Relaxed structures from a DFT study of Ir on W's site in free-standing monolayer 2H-WS2

They can include metastable forms and reference structures, such as a clean host or a free molecule. Learned potentials proposed many of the starting structures, and made any amorphous part.

A slab (IrS72W35, charge -1), relaxed in HSE06:
108
Lattice="18.9535 0 0 -9.4768 16.4142 0 0 0 19" pbc="T T F"
S -7.734 15.326 7.706
S 3.059 1.821 7.931
S 6.287 1.82 7.926
S 9.477 1.82 7.947
S 4.704 4.549 7.935
S 7.882 4.543 7.937
S 3.148 7.313 7.946
S 6.3 7.276 7.933
S 9.469 7.266 7.933
S 12.643 7.272 7.95
S -4.718 10.008 7.927
S -1.565 10.04 7.946
S 4.738 10.037 7.938
S 7.877 9.993 7.925
S 11.069 9.979 7.913
S 1.588 10.051 7.949
S -6.272 12.684 7.86
S 9.45 12.677 7.878
S -3.128 12.75 7.912
S 0.022 12.777 7.942
S 6.326 12.774 7.939
S -4.698 15.476 7.878
S -1.565 15.502 7.931
S 12.66 1.829 7.983
S 11.058 4.545 7.958
S -1.602 4.628 8.007
S 1.546 4.607 7.989
S 14.221 4.557 7.989
S -3.159 7.313 7.968
S -0.005 7.329 7.967
S 3.185 12.787 7.959
S 1.606 15.513 7.958
S 4.799 15.526 7.984
S 15.83 1.845 8.051
S -0.061 1.948 8.057
S 8.099 15.532 8.136
W 11.054 13.571 9.362
W -4.732 13.655 9.437
W -6.361 16.328 9.359
W 12.655 0.003 9.531
W 4.689 2.714 9.479
W 7.875 2.722 9.492
W 11.048 2.728 9.519
W 3.158 5.497 9.509
W 6.295 5.451 9.491
W 9.462 5.454 9.499
W 12.628 5.467 9.525
W -4.743 8.216 9.51
W -1.58 8.24 9.524
W 1.582 8.237 9.515
W 4.737 8.212 9.496
W 7.886 8.179 9.487
W 11.052 8.18 9.49
W -6.3 10.913 9.468
W -3.153 10.946 9.49
W 6.317 10.94 9.495
W 9.484 10.888 9.465
W 0.009 10.962 9.506
W 3.171 10.953 9.506
W 7.943 13.569 9.509
W -1.573 13.679 9.488
W 1.592 13.687 9.51
W 4.766 13.689 9.524
W -3.168 16.403 9.472
W 0.001 16.412 9.502
W 14.213 2.75 9.564
W 1.514 2.801 9.562
W -1.586 2.879 9.63
W -3.182 5.522 9.553
W -0.017 5.543 9.555
W 6.348 16.393 9.582
Ir 18.647 0.441 9.775
S -8.06 15.504 10.787
S 3.109 1.729 11.003
S 6.275 1.806 11.034
S 4.719 4.53 11.05
S 6.309 7.276 11.048
S 9.464 7.278 11.05
S 7.901 10.003 11.038
S 11.066 10.005 11.033
S 9.537 12.695 11.015
S -6.329 12.761 10.988
S -3.172 12.778 11.033
S -4.793 15.483 10.98
S -1.598 15.5 11.045
S 9.451 1.817 11.061
S 12.618 1.822 11.093
S 15.776 1.843 11.14
S 7.873 4.541 11.05
S 1.596 4.639 11.092
S 11.034 4.553 11.071
S 14.192 4.583 11.108
S 3.168 7.32 11.065
S 12.623 7.299 11.067
S -3.175 7.354 11.092
S 0.006 7.365 11.096
S -4.74 10.046 11.054
S 4.749 10.031 11.058
S -1.579 10.068 11.068
S 1.59 10.06 11.068
S 6.338 12.741 11.083
S 0.001 12.783 11.06
S 3.174 12.773 11.067
S 7.914 15.443 11.127
S 1.578 15.505 11.07
S 4.744 15.495 11.104
S -1.611 4.706 11.151
S -0.009 2.131 11.294

A slab (IrS72W35, charge -1, net moment 2 μB), relaxed in HSE06:
108
Lattice="18.9535 0 0 -9.4768 16.4142 0 0 0 19" pbc="T T F"
S -0.038 2.005 7.745
S -7.759 15.379 7.745
S 3.179 1.835 7.82
S 1.59 4.638 7.83
S -4.665 15.472 7.83
S 6.34 1.825 7.863
S 9.491 1.823 7.9
S 12.639 1.815 7.93
S 14.207 4.549 7.918
S -1.607 4.619 7.863
S 4.751 4.578 7.863
S 7.908 4.566 7.893
S 11.06 4.557 7.913
S -3.169 7.307 7.899
S -0.003 7.328 7.879
S 3.168 7.325 7.882
S 6.325 7.308 7.9
S 9.477 7.299 7.913
S 12.631 7.292 7.913
S -4.733 10.016 7.899
S -1.574 10.034 7.892
S 1.586 10.046 7.899
S 4.741 10.045 7.916
S 7.891 10.038 7.93
S 11.043 10.029 7.918
S -6.28 12.713 7.863
S -3.132 12.747 7.879
S 0.016 12.764 7.899
S 3.17 12.773 7.932
S -1.549 15.494 7.882
S 1.593 15.497 7.916
S 15.774 1.766 7.958
S 6.322 12.79 7.98
S 9.416 12.777 7.958
S 4.76 15.494 7.98
S 8.01 15.567 8.166
Ir 0.45 0.259 9.161
W 1.561 2.807 9.349
W -6.265 16.362 9.349
W 4.741 2.737 9.398
W 7.898 2.735 9.442
W -1.619 2.811 9.42
W 0.003 5.499 9.42
W 3.163 5.489 9.42
W 6.318 5.472 9.442
W 1.58 8.217 9.446
W -7.852 13.607 9.42
W -4.712 13.667 9.42
W -1.57 13.674 9.446
W -3.141 16.409 9.42
W 11.054 2.735 9.473
W 14.209 2.734 9.491
W -3.163 5.49 9.458
W 9.477 5.471 9.464
W 12.634 5.472 9.473
W -4.738 8.207 9.465
W -1.581 8.216 9.451
W 4.738 8.21 9.458
W 7.896 8.205 9.473
W 11.056 8.205 9.473
W -6.304 10.93 9.458
W -3.151 10.937 9.451
W 0.001 10.943 9.457
W 3.152 10.94 9.476
W 6.304 10.932 9.495
W 9.472 10.938 9.491
W 1.574 13.674 9.476
W 4.719 13.667 9.529
W 0.002 16.412 9.458
W 3.143 16.408 9.495
W 7.86 13.655 9.605
W 6.279 16.393 9.605
S -0.023 1.812 10.856
S 3.133 1.809 10.906
S -7.918 15.488 10.856
S 6.298 1.822 10.976
S 9.461 1.823 11.016
S 12.622 1.829 11.045
S 4.727 4.543 10.976
S -1.563 4.596 11.001
S 1.582 4.561 10.964
S 7.886 4.553 11.006
S 11.05 4.561 11.028
S 14.218 4.572 11.031
S -3.153 7.305 11.019
S 0.004 7.299 10.998
S 3.154 7.289 11.001
S 6.31 7.282 11.016
S 9.475 7.289 11.028
S 12.638 7.296 11.029
S -4.727 10.03 11.019
S -1.578 10.031 11.014
S 1.569 10.022 11.02
S 4.722 10.011 11.036
S 7.895 10.017 11.045
S 11.069 10.027 11.031
S -6.279 12.762 11.001
S -3.153 12.768 10.998
S -0.012 12.762 11.02
S -4.735 15.503 10.964
S -1.587 15.501 11.001
S 1.554 15.498 11.036
S 15.815 1.859 11.052
S 3.124 12.746 11.054
S 6.266 12.712 11.099
S 9.518 12.767 11.052
S 4.665 15.485 11.099
S 7.703 15.391 11.255

A slab (IrS72W35, charge -1), relaxed in HSE06:
108
Lattice="18.9535 0 0 -9.4768 16.4142 0 0 0 19" pbc="T T F"
S -0.034 2.002 7.749
S -7.756 15.383 7.746
S 3.182 1.837 7.826
S 1.59 4.639 7.834
S -4.662 15.471 7.833
S 6.342 1.826 7.865
S 9.492 1.823 7.903
S 12.638 1.813 7.933
S 14.206 4.544 7.923
S -1.606 4.603 7.875
S 4.752 4.579 7.866
S 7.909 4.566 7.895
S 11.06 4.558 7.917
S -3.17 7.3 7.904
S -0.006 7.324 7.883
S 3.167 7.326 7.884
S 6.325 7.309 7.903
S 9.477 7.3 7.917
S 12.63 7.292 7.916
S -4.739 10.018 7.904
S -1.577 10.031 7.896
S 1.583 10.044 7.902
S 4.739 10.046 7.918
S 7.889 10.038 7.932
S 11.038 10.031 7.923
S -6.292 12.722 7.875
S -3.136 12.746 7.882
S 0.014 12.763 7.902
S 3.168 12.772 7.934
S -1.548 15.493 7.884
S 1.593 15.495 7.918
S 15.774 1.769 7.963
S 6.322 12.789 7.985
S 9.419 12.778 7.963
S 4.76 15.494 7.985
S 8.033 15.582 8.198
Ir 0.489 0.279 9.184
W 4.745 2.739 9.401
W 7.899 2.735 9.445
W 1.561 2.811 9.356
W 17.334 2.795 9.434
W 0.004 5.497 9.426
W 3.165 5.491 9.423
W 6.318 5.473 9.445
W 1.578 8.216 9.449
W 11.089 13.616 9.433
W -4.713 13.668 9.425
W -1.572 13.672 9.448
W -6.259 16.36 9.355
W -3.138 16.409 9.422
W 11.054 2.735 9.477
W 14.205 2.73 9.497
W -3.163 5.482 9.464
W 9.477 5.471 9.467
W 12.634 5.472 9.477
W -1.583 8.214 9.455
W 4.737 8.211 9.461
W 7.895 8.206 9.477
W 11.056 8.206 9.477
W 14.213 8.206 9.469
W -6.31 10.934 9.463
W -3.154 10.936 9.454
W -0.002 10.941 9.46
W 3.15 10.94 9.479
W 6.303 10.931 9.499
W 9.467 10.938 9.496
W 1.573 13.672 9.479
W 4.715 13.665 9.533
W 0.003 16.41 9.461
W 3.141 16.408 9.499
W 7.859 13.663 9.61
W 6.284 16.39 9.611
S -0.01 1.825 10.879
S 3.139 1.812 10.91
S -7.896 15.492 10.88
S 6.301 1.822 10.979
S 9.461 1.822 11.018
S 4.729 4.545 10.979
S -1.563 4.588 11.007
S 1.586 4.566 10.97
S 7.886 4.553 11.009
S 11.05 4.561 11.031
S 14.216 4.569 11.037
S -3.155 7.301 11.022
S 0.002 7.298 11.003
S 3.154 7.29 11.004
S 6.309 7.282 11.018
S 9.475 7.289 11.031
S 12.636 7.296 11.033
S -4.731 10.031 11.022
S -1.581 10.03 11.017
S 1.567 10.021 11.023
S 4.719 10.011 11.039
S 11.065 10.027 11.036
S -6.284 12.766 11.005
S -3.155 12.766 11.002
S -0.014 12.76 11.023
S -4.728 15.503 10.969
S -1.586 15.5 11.004
S 1.552 15.496 11.039
S 12.618 1.827 11.051
S 15.811 1.859 11.06
S 7.892 10.015 11.051
S 3.122 12.745 11.058
S 6.264 12.709 11.102
S 9.516 12.765 11.06
S 4.661 15.484 11.102
S 7.705 15.392 11.254

A slab (IrS72W35, charge -2, net moment 1 μB), relaxed in r2SCAN+rVV10:
108
Lattice="19.0199 0 0 -9.5099 16.4717 0 0 0 19" pbc="T T F"
S -7.765 15.468 7.744
S 6.361 1.833 7.937
S 3.17 1.874 7.926
S -4.74 10.05 7.947
S 11.1 10.05 7.937
S -6.301 12.765 7.887
S -3.142 12.794 7.93
S 9.47 12.8 7.93
S -4.694 15.546 7.886
S -1.564 15.55 7.947
S 9.528 1.827 7.969
S 12.701 1.824 8.009
S -1.585 4.58 8.017
S 1.571 4.614 7.97
S 4.756 4.591 7.952
S 7.933 4.577 7.956
S 11.109 4.567 7.978
S 14.28 4.557 8.009
S -3.165 7.316 7.982
S -0.004 7.325 7.985
S 3.164 7.331 7.962
S 6.338 7.323 7.954
S 9.513 7.314 7.956
S 12.691 7.307 7.968
S -1.577 10.058 7.963
S 1.581 10.066 7.968
S 4.741 10.065 7.963
S 7.912 10.06 7.952
S 0.008 12.805 7.963
S 3.16 12.809 7.986
S 6.295 12.803 7.973
S 1.588 15.552 7.983
S 4.742 15.552 8.018
S 0.038 1.82 8.13
S 15.876 1.811 8.08
S 7.93 15.525 8.122
W 3.196 -0.001 9.385
W -7.906 13.714 9.384
W 4.772 2.742 9.496
W 7.931 2.744 9.514
W 11.096 2.741 9.546
W 3.168 5.508 9.527
W 6.344 5.494 9.514
W 9.512 5.49 9.523
W 12.684 5.491 9.546
W -4.753 8.242 9.53
W -1.586 8.247 9.542
W 1.586 8.245 9.535
W 4.754 8.235 9.521
W 7.924 8.233 9.514
W 11.099 8.233 9.514
W -6.327 10.976 9.492
W -3.165 10.98 9.512
W -0.003 10.981 9.53
W 3.159 10.972 9.536
W 6.322 10.972 9.528
W 9.519 10.973 9.496
W -4.741 13.719 9.458
W -1.583 13.721 9.512
W 1.571 13.718 9.543
W -3.157 16.462 9.492
W -0.006 16.466 9.53
W 14.264 2.744 9.59
W -1.552 2.828 9.638
W 1.666 2.832 9.56
W -3.172 5.511 9.568
W 0 5.516 9.567
W 7.881 13.621 9.563
W 4.726 13.711 9.568
W 6.275 16.398 9.641
W 3.146 16.461 9.569
Ir 18.463 0.307 9.806
S -8.09 15.655 10.783
S 3.207 1.783 11.039
S -6.354 12.843 11.009
S 9.567 12.812 11.037
S -4.788 15.554 11.009
S 6.344 1.819 11.063
S 9.497 1.827 11.092
S 12.66 1.829 11.129
S 1.615 4.632 11.134
S 4.765 4.567 11.071
S 7.923 4.574 11.078
S 11.087 4.58 11.099
S 14.257 4.592 11.128
S 3.179 7.33 11.091
S 6.344 7.319 11.078
S 9.51 7.325 11.078
S 12.675 7.333 11.091
S -3.178 7.353 11.111
S 0.004 7.353 11.111
S -4.759 10.085 11.076
S -1.593 10.081 11.093
S 1.577 10.068 11.099
S 4.749 10.051 11.092
S 7.937 10.063 11.072
S 11.104 10.071 11.063
S -3.187 12.82 11.059
S -0.02 12.807 11.094
S 3.139 12.787 11.113
S 6.299 12.754 11.134
S -1.604 15.549 11.077
S 1.549 15.545 11.112
S 15.831 1.84 11.171
S 0.055 2.011 11.245
S -1.592 4.656 11.164
S 4.672 15.519 11.167
S 7.778 15.412 11.256

A slab (IrS72W35, charge -2, net moment 1 μB), relaxed in HSE06:
108
Lattice="18.9535 0 0 -9.4768 16.4142 0 0 0 19" pbc="T T F"
S -7.724 15.434 7.735
S 6.354 1.832 7.927
S 3.192 1.885 7.91
S 4.75 4.587 7.943
S 7.913 4.569 7.945
S 6.321 7.306 7.945
S 9.483 7.299 7.947
S -4.726 10.018 7.937
S 7.886 10.038 7.945
S 11.057 10.03 7.93
S -6.279 12.733 7.878
S -3.133 12.752 7.919
S 9.429 12.786 7.932
S -4.673 15.501 7.875
S -1.556 15.497 7.935
S 9.5 1.824 7.958
S 12.656 1.818 8
S -1.571 4.542 8.003
S 14.232 4.538 7.998
S 1.574 4.586 7.957
S 11.074 4.556 7.968
S -3.152 7.283 7.97
S -0.002 7.288 7.974
S 3.154 7.305 7.951
S 12.646 7.287 7.957
S -1.574 10.019 7.95
S 1.572 10.026 7.957
S 4.721 10.03 7.954
S 0.004 12.758 7.952
S 3.139 12.76 7.976
S 6.263 12.758 7.976
S 1.576 15.496 7.973
S 4.704 15.491 8.013
S 15.819 1.794 8.073
S 7.849 15.468 8.104
S 0.065 1.749 8.151
W 3.211 0.035 9.376
W -7.868 13.692 9.371
W -4.724 13.679 9.443
W 4.775 2.745 9.482
W 7.914 2.742 9.5
W 11.061 2.736 9.532
W 1.693 2.811 9.543
W -3.153 5.481 9.549
W 0.005 5.482 9.548
W 3.159 5.492 9.512
W 6.331 5.484 9.5
W 9.485 5.479 9.509
W 12.642 5.475 9.53
W -4.735 8.212 9.513
W -1.58 8.212 9.523
W 1.58 8.211 9.519
W 4.737 8.208 9.507
W 7.901 8.216 9.501
W 11.062 8.214 9.5
W -6.307 10.946 9.478
W -3.155 10.942 9.495
W -0.007 10.938 9.514
W 3.141 10.931 9.523
W 6.295 10.93 9.517
W 9.482 10.952 9.486
W -1.579 13.674 9.496
W 1.558 13.668 9.529
W -3.139 16.408 9.477
W -0.007 16.41 9.516
W 14.214 2.732 9.576
W -1.54 2.792 9.618
W 7.83 13.602 9.562
W 4.691 13.658 9.559
W 6.225 16.337 9.636
W 3.123 16.403 9.558
Ir 18.385 0.236 9.802
S -8.05 15.626 10.767
S 3.229 1.792 11.028
S 6.337 1.818 11.043
S 11.064 10.049 11.044
S -6.331 12.808 10.991
S -3.177 12.777 11.038
S 9.534 12.795 11.018
S -4.762 15.508 10.993
S 9.469 1.825 11.073
S 12.614 1.825 11.112
S -1.578 4.618 11.138
S 1.615 4.606 11.115
S 4.758 4.564 11.052
S 7.903 4.566 11.059
S 11.053 4.57 11.079
S 14.211 4.576 11.106
S -3.164 7.319 11.087
S 0.004 7.315 11.087
S 3.167 7.304 11.072
S 6.327 7.302 11.06
S 9.482 7.308 11.059
S 12.634 7.312 11.07
S -1.591 10.04 11.071
S 1.565 10.026 11.079
S 4.726 10.014 11.075
S 7.911 10.038 11.056
S -4.743 10.05 11.054
S 3.114 12.736 11.099
S 6.262 12.704 11.116
S -0.027 12.758 11.074
S -1.597 15.496 11.058
S 1.533 15.489 11.095
S 15.777 1.831 11.151
S 0.07 1.96 11.196
S 4.628 15.458 11.155
S 7.698 15.346 11.265

A slab (IrS72W35, charge +2, net moment 1 μB), relaxed in HSE06:
108
Lattice="18.9535 0 0 -9.4768 16.4142 0 0 0 19" pbc="T T F"
S 3.144 1.824 7.945
S 6.311 1.826 7.941
S 9.477 1.824 7.939
S 12.643 1.826 7.941
S 15.809 1.824 7.946
S 0 1.925 7.925
S -1.584 4.605 7.936
S 1.584 4.606 7.936
S 4.738 4.561 7.938
S 7.897 4.554 7.94
S 11.057 4.554 7.94
S 14.216 4.561 7.938
S -3.162 7.31 7.94
S 0 7.323 7.937
S 3.163 7.31 7.94
S 6.317 7.287 7.939
S 9.477 7.282 7.939
S 12.637 7.287 7.939
S -4.74 10.031 7.94
S -1.581 10.044 7.94
S 1.581 10.045 7.94
S 4.74 10.031 7.939
S 7.892 10.007 7.939
S 11.061 10.007 7.939
S 9.477 12.717 7.937
S -6.31 12.754 7.924
S -3.162 12.772 7.943
S 0 12.777 7.94
S 3.162 12.773 7.943
S 6.31 12.755 7.924
S -4.751 15.5 7.936
S -1.585 15.509 7.942
S 1.585 15.509 7.942
S 4.751 15.5 7.936
S -7.966 15.505 8.002
S 7.966 15.505 8.002
W 6.304 0.004 9.5
W 9.477 0.006 9.5
W 12.649 0.003 9.5
Ir 0 0.191 9.5
W 4.729 2.74 9.5
W 7.895 2.733 9.5
W 11.058 2.733 9.5
W 14.224 2.74 9.5
W -1.57 2.793 9.5
W 1.57 2.793 9.5
W -3.167 5.487 9.5
W 0 5.508 9.5
W 3.167 5.487 9.5
W 6.316 5.466 9.5
W 9.477 5.463 9.5
W 12.637 5.466 9.5
W -1.582 8.223 9.5
W 1.582 8.223 9.5
W 4.743 8.209 9.5
W 7.896 8.191 9.5
W 11.058 8.191 9.5
W 14.211 8.209 9.5
W -3.164 10.948 9.5
W 3.164 10.948 9.5
W 6.32 10.936 9.5
W 9.477 10.907 9.5
W 12.634 10.936 9.5
W 0 10.955 9.5
W 7.892 13.599 9.5
W 11.061 13.599 9.5
W -4.75 13.68 9.5
W -1.581 13.686 9.5
W 1.582 13.686 9.5
W 4.75 13.68 9.5
W -6.318 16.403 9.5
W 6.318 16.403 9.5
S -7.966 15.505 10.998
S 7.966 15.505 10.998
S 3.144 1.824 11.054
S 6.311 1.826 11.058
S 9.477 1.824 11.061
S 12.643 1.826 11.059
S 15.809 1.824 11.055
S 0 1.925 11.075
S -1.584 4.606 11.064
S 1.584 4.606 11.064
S 4.738 4.561 11.061
S 7.897 4.554 11.06
S 11.057 4.554 11.06
S 14.216 4.561 11.062
S -3.162 7.31 11.06
S 0 7.323 11.063
S 3.163 7.31 11.06
S 6.317 7.287 11.061
S 9.477 7.282 11.061
S 12.637 7.287 11.061
S -4.74 10.031 11.06
S -1.581 10.045 11.06
S 1.581 10.044 11.06
S 4.74 10.031 11.06
S 7.892 10.007 11.061
S 11.061 10.007 11.061
S 9.477 12.717 11.063
S -6.31 12.754 11.076
S -3.162 12.773 11.057
S 0 12.777 11.06
S 3.162 12.772 11.057
S 6.31 12.754 11.076
S -4.751 15.5 11.064
S -1.585 15.509 11.058
S 1.585 15.509 11.058
S 4.751 15.5 11.064

A slab (IrS72W35, charge +1), relaxed in HSE06:
108
Lattice="18.9535 0 0 -9.4768 16.4142 0 0 0 19" pbc="T T F"
S -0.001 1.951 7.733
S -7.79 15.44 7.735
S 3.194 1.845 7.784
S 6.35 1.834 7.825
S -1.594 4.581 7.847
S 1.595 4.617 7.802
S 4.763 4.583 7.824
S -0.003 7.314 7.84
S 3.17 7.316 7.841
S -6.307 12.745 7.847
S -3.145 12.756 7.84
S -4.683 15.489 7.803
S -1.557 15.503 7.841
S 9.5 1.831 7.858
S 12.657 1.823 7.889
S 15.804 1.755 7.928
S 14.218 4.54 7.881
S 7.92 4.573 7.852
S 11.07 4.562 7.874
S -3.168 7.296 7.863
S 6.335 7.313 7.858
S 9.486 7.307 7.873
S 12.634 7.295 7.876
S -4.743 10.025 7.863
S -1.581 10.031 7.853
S 1.58 10.038 7.855
S 4.74 10.039 7.869
S 11.04 10.045 7.881
S 7.906 10.05 7.888
S 0.006 12.766 7.855
S 3.159 12.768 7.88
S 6.313 12.78 7.937
S 9.42 12.812 7.929
S 1.588 15.502 7.87
S 4.747 15.492 7.937
S 7.911 15.51 8.042
Ir 0.257 0.15 9.146
W 1.59 2.777 9.327
W -6.279 16.405 9.328
W 6.332 0.008 9.384
W 9.478 0.005 9.416
W 12.618 0 9.449
W 4.755 2.746 9.366
W 7.909 2.743 9.404
W 11.066 2.739 9.433
W -1.553 2.758 9.402
W -3.16 5.473 9.423
W 0.011 5.486 9.389
W 3.172 5.481 9.384
W 6.33 5.479 9.403
W 9.487 5.478 9.426
W 12.644 5.471 9.437
W -4.738 8.208 9.428
W -1.58 8.209 9.412
W 1.58 8.209 9.404
W 4.742 8.207 9.415
W 7.904 8.215 9.433
W 11.059 8.216 9.437
W -6.318 10.943 9.423
W -3.158 10.943 9.412
W -0.004 10.942 9.414
W 3.149 10.937 9.429
W 6.308 10.927 9.448
W -7.865 13.692 9.402
W -4.721 13.682 9.389
W -1.578 13.68 9.405
W 1.569 13.675 9.429
W 14.232 2.727 9.457
W 9.476 10.964 9.457
W 4.704 13.659 9.479
W 7.836 13.686 9.567
W 6.294 16.36 9.564
S 0.017 1.788 10.847
S -7.922 15.535 10.849
S 3.158 1.824 10.89
S 6.314 1.831 10.944
S 1.592 4.554 10.932
S 4.742 4.554 10.943
S -4.738 15.518 10.932
S 9.472 1.828 10.977
S 12.635 1.83 11.006
S 15.839 1.83 11.023
S -1.554 4.574 10.96
S 7.898 4.561 10.97
S 11.059 4.564 10.991
S 14.228 4.564 10.999
S -3.151 7.299 10.981
S 0.006 7.294 10.962
S 3.159 7.286 10.96
S 6.318 7.29 10.976
S 9.481 7.297 10.991
S 12.641 7.299 10.993
S -4.732 10.037 10.981
S -1.582 10.031 10.973
S 1.567 10.019 10.976
S 4.72 10.008 10.991
S 7.901 10.028 11.006
S 11.065 10.041 10.999
S 3.115 12.742 11.009
S 6.251 12.7 11.045
S -6.294 12.783 10.96
S -3.158 12.774 10.962
S -0.017 12.763 10.976
S 9.503 12.802 11.024
S -1.588 15.508 10.961
S 1.551 15.499 10.991
S 4.651 15.479 11.045
S 7.622 15.343 11.267

A slab (IrS72W35, charge +1), relaxed in HSE06:
108
Lattice="18.9535 0 0 -9.4768 16.4142 0 0 0 19" pbc="T T F"
S 3.132 1.82 7.948
S 6.302 1.819 7.943
S 9.477 1.816 7.94
S 12.652 1.819 7.943
S 15.822 1.82 7.948
S 0 1.986 7.9
S 7.894 4.544 7.941
S 11.06 4.543 7.941
S -1.586 4.624 7.937
S 1.586 4.624 7.937
S 4.733 4.557 7.939
S 14.221 4.556 7.939
S -3.163 7.316 7.94
S 0 7.335 7.936
S 3.163 7.317 7.94
S 6.313 7.278 7.939
S 9.477 7.268 7.939
S 12.641 7.278 7.94
S -4.742 10.031 7.939
S 4.742 10.031 7.939
S 7.885 9.987 7.94
S 11.068 9.987 7.94
S -1.583 10.051 7.941
S 1.583 10.051 7.941
S 9.477 12.658 7.922
S -6.331 12.752 7.924
S -3.173 12.775 7.946
S 0 12.78 7.941
S 3.173 12.775 7.945
S 6.331 12.752 7.924
S -4.775 15.498 7.939
S -1.592 15.507 7.944
S 1.592 15.507 7.944
S 4.775 15.497 7.939
S -8.027 15.505 8.028
S 8.028 15.505 8.028
W 9.477 0 9.5
Ir 0 0.301 9.5
W 4.72 2.736 9.5
W 7.892 2.723 9.5
W 11.062 2.723 9.5
W 14.233 2.736 9.5
W -1.563 2.812 9.5
W 1.564 2.812 9.5
W -3.169 5.496 9.5
W 0 5.524 9.5
W 3.169 5.496 9.5
W 6.313 5.457 9.5
W 9.477 5.451 9.499
W 12.641 5.457 9.5
W -1.582 8.23 9.5
W 1.582 8.23 9.5
W 4.742 8.21 9.5
W 7.894 8.173 9.5
W 11.06 8.173 9.5
W 14.211 8.21 9.5
W -3.168 10.949 9.5
W 3.168 10.949 9.5
W 6.318 10.932 9.5
W 9.477 10.874 9.5
W 12.636 10.932 9.5
W 0 10.96 9.5
W 7.945 13.555 9.5
W 11.009 13.555 9.5
W -4.767 13.679 9.5
W -1.587 13.685 9.5
W 1.587 13.685 9.5
W 4.767 13.679 9.5
W -6.346 16.397 9.5
W -3.186 16.412 9.5
W 3.186 16.412 9.5
W 6.347 16.397 9.5
S -8.027 15.505 10.971
S 8.027 15.505 10.971
S 3.132 1.82 11.052
S 6.302 1.819 11.056
S 9.477 1.816 11.059
S 12.652 1.819 11.056
S 15.821 1.82 11.052
S 0 1.986 11.1
S 7.894 4.544 11.058
S 11.06 4.543 11.058
S -1.586 4.624 11.063
S 1.586 4.624 11.063
S 4.733 4.557 11.061
S 14.22 4.556 11.061
S -3.163 7.316 11.061
S 0 7.335 11.064
S 3.163 7.317 11.06
S 6.313 7.278 11.06
S 9.477 7.268 11.06
S 12.641 7.278 11.06
S -4.742 10.031 11.061
S 4.742 10.031 11.061
S 7.886 9.987 11.059
S 11.068 9.986 11.06
S -1.583 10.051 11.059
S 1.583 10.051 11.059
S 9.477 12.658 11.078
S -6.331 12.752 11.076
S -3.173 12.775 11.054
S 0 12.781 11.059
S 3.174 12.775 11.054
S 6.331 12.752 11.076
S -4.775 15.498 11.061
S -1.592 15.507 11.055
S 1.592 15.507 11.055
S 4.775 15.498 11.061

A slab (IrS72W35, net moment 1 μB), relaxed in HSE06:
108
Lattice="18.9535 0 0 -9.4768 16.4142 0 0 0 19" pbc="T T F"
S -7.686 15.332 7.713
S 3.083 1.826 7.947
S 6.3 1.826 7.948
S 7.883 10.014 7.946
S 11.063 10 7.937
S -6.249 12.685 7.885
S -3.119 12.748 7.937
S 9.449 12.736 7.912
S -4.678 15.48 7.902
S 9.479 1.825 7.971
S 12.652 1.833 8.006
S -1.598 4.6 8.029
S 1.548 4.59 8.009
S 4.713 4.556 7.957
S 7.887 4.553 7.96
S 11.057 4.553 7.98
S 14.217 4.558 8.012
S -3.158 7.302 7.992
S -0.005 7.314 7.992
S 3.149 7.306 7.97
S 6.306 7.285 7.956
S 9.471 7.279 7.957
S 12.64 7.28 7.973
S -4.716 10.006 7.954
S -1.565 10.031 7.972
S 1.585 10.042 7.974
S 4.734 10.035 7.963
S 0.02 12.772 7.967
S 3.171 12.782 7.982
S 6.303 12.774 7.968
S -1.558 15.502 7.955
S 1.599 15.513 7.983
S 4.774 15.526 8.01
S 15.817 1.841 8.069
S -0.049 1.886 8.095
S 8.015 15.525 8.123
W -7.852 13.617 9.373
W -6.328 16.348 9.389
W 9.477 0.003 9.528
W 4.703 2.721 9.501
W 7.881 2.73 9.516
W 11.047 2.736 9.544
W 3.159 5.487 9.533
W 6.302 5.46 9.515
W 9.464 5.465 9.523
W 12.625 5.473 9.548
W -4.742 8.212 9.535
W -1.58 8.228 9.548
W 1.582 8.226 9.539
W 4.738 8.209 9.52
W 7.89 8.196 9.511
W 11.051 8.197 9.514
W -6.303 10.917 9.493
W -3.15 10.943 9.516
W 6.317 10.939 9.519
W 9.483 10.921 9.486
W 0.008 10.954 9.532
W 3.165 10.95 9.531
W 7.891 13.617 9.537
W -4.717 13.657 9.463
W -1.569 13.679 9.514
W 1.586 13.686 9.536
W 4.745 13.687 9.55
W -3.155 16.408 9.497
W 12.641 0.006 9.557
W -1.589 2.841 9.646
W 1.528 2.779 9.578
W 14.207 2.75 9.587
W -3.179 5.507 9.575
W -0.015 5.521 9.575
W 6.321 16.402 9.61
Ir 18.672 0.348 9.806
S -7.994 15.507 10.849
S 3.13 1.74 11.031
S -6.316 12.769 11.011
S 9.534 12.755 11.018
S -4.771 15.487 11.008
S 6.286 1.813 11.06
S 9.453 1.824 11.087
S 12.612 1.828 11.119
S 4.728 4.536 11.074
S 1.596 4.616 11.114
S 7.879 4.551 11.075
S 11.033 4.563 11.096
S 14.19 4.585 11.13
S -3.173 7.34 11.115
S 0.005 7.346 11.118
S 3.168 7.311 11.09
S 6.314 7.286 11.073
S 9.466 7.292 11.074
S 12.62 7.307 11.091
S -4.739 10.044 11.078
S 1.587 10.05 11.094
S 4.746 10.028 11.082
S 7.908 10.023 11.062
S 11.058 10.027 11.057
S -1.579 10.057 11.093
S 6.315 12.74 11.105
S -3.163 12.775 11.061
S -0.001 12.777 11.087
S 3.16 12.768 11.096
S -1.592 15.502 11.073
S 1.57 15.506 11.098
S 4.719 15.495 11.132
S 15.767 1.844 11.166
S -1.606 4.673 11.168
S 7.86 15.443 11.173
S -0.006 2.066 11.287
